Relaxed structures: Fm-3m Ni(100) on R-3m B6O(01-12)

9 cells of Ni(100) on 2 of B6O(01-12), with [01-1] along [2-201]; the film is strained by +3.2% and −1.4% in the plane and −1.0% along its normal. The learned potential PET-MAD placed the film on the substrate, for up to three pairs of terminations. DFT then relaxed up to 6 Å on each side of the interface, with the rest of the substrate held and the rest of the film rigid, and the same atoms of each slab alone.

The strained slab of Fm-3m Ni(100) alone (Ni63), relaxed in r2SCAN+rVV10:
63
Lattice="5.1304 5.3727 0 -5.1304 5.3727 0 0 0 24" pbc="T T F"
Ni -0.739 2.718 6.901
Ni -2.449 4.509 6.901
Ni 0.971 4.509 6.901
Ni -4.159 6.3 6.901
Ni -0.739 6.3 6.901
Ni 2.682 6.3 6.901
Ni -2.449 8.091 6.901
Ni 0.971 8.091 6.901
Ni -0.739 9.882 6.901
Ni -0.739 0.927 8.557
Ni -2.449 2.718 8.557
Ni 0.971 2.718 8.557
Ni -4.159 4.509 8.557
Ni -0.739 4.509 8.557
Ni 2.682 4.509 8.557
Ni -2.449 6.3 8.557
Ni 0.972 6.3 8.557
Ni -0.739 8.091 8.557
Ni -0.739 2.718 10.289
Ni -2.449 4.509 10.289
Ni 0.972 4.509 10.289
Ni -4.159 6.3 10.289
Ni -0.739 6.3 10.289
Ni 2.682 6.3 10.289
Ni -2.449 8.091 10.289
Ni 0.971 8.091 10.289
Ni -0.739 9.882 10.289
Ni -0.739 0.927 12
Ni -2.449 2.718 12
Ni 0.971 2.718 12
Ni -4.159 4.509 12
Ni -0.739 4.509 12
Ni 2.682 4.509 12
Ni -2.449 6.3 12
Ni 0.972 6.3 12
Ni -0.739 8.091 12
Ni -0.739 2.718 13.717
Ni -2.449 4.509 13.717
Ni 0.972 4.509 13.717
Ni -4.159 6.3 13.717
Ni -0.739 6.3 13.717
Ni 2.682 6.3 13.717
Ni -2.449 8.091 13.717
Ni 0.971 8.091 13.717
Ni -0.739 9.882 13.717
Ni -0.739 0.927 15.434
Ni -2.449 2.718 15.434
Ni 0.971 2.718 15.434
Ni -4.159 4.509 15.434
Ni -0.739 4.509 15.434
Ni 2.682 4.509 15.434
Ni -2.449 6.3 15.434
Ni 0.972 6.3 15.434
Ni -0.739 8.091 15.434
Ni -0.739 2.718 17.151
Ni -2.449 4.509 17.151
Ni 0.972 4.509 17.151
Ni -4.159 6.3 17.151
Ni -0.739 6.3 17.151
Ni 2.682 6.3 17.151
Ni -2.449 8.091 17.151
Ni 0.971 8.091 17.151
Ni -0.739 9.882 17.151
